Relaxed crystal structures

LuInS2 (R-3m), relaxed in r2SCAN+rVV10:
{"group": "R-3m", "cell": {"a": 3.861, "c": 22.416}, "sites": [["In", "3a", 0, 0, 0], ["Lu", "3b", 0, 0, 0.5], ["S", "6c", 0, 0, 0.2329]]}

LiLuSe2 (R-3m), relaxed in r2SCAN+rVV10:
{"group": "R-3m", "cell": {"a": 3.96, "c": 19.251}, "sites": [["Li", "3a", 0, 0, 0], ["Lu", "3b", 0, 0, 0.5], ["Se", "6c", 0, 0, 0.2499]]}

LiLuO2 (R-3m), relaxed in r2SCAN+rVV10:
{"group": "R-3m", "cell": {"a": 3.254, "c": 14.848}, "sites": [["Li", "3a", 0, 0, 0], ["Lu", "3b", 0, 0, 0.5], ["O", "6c", 0, 0, 0.2457]]}
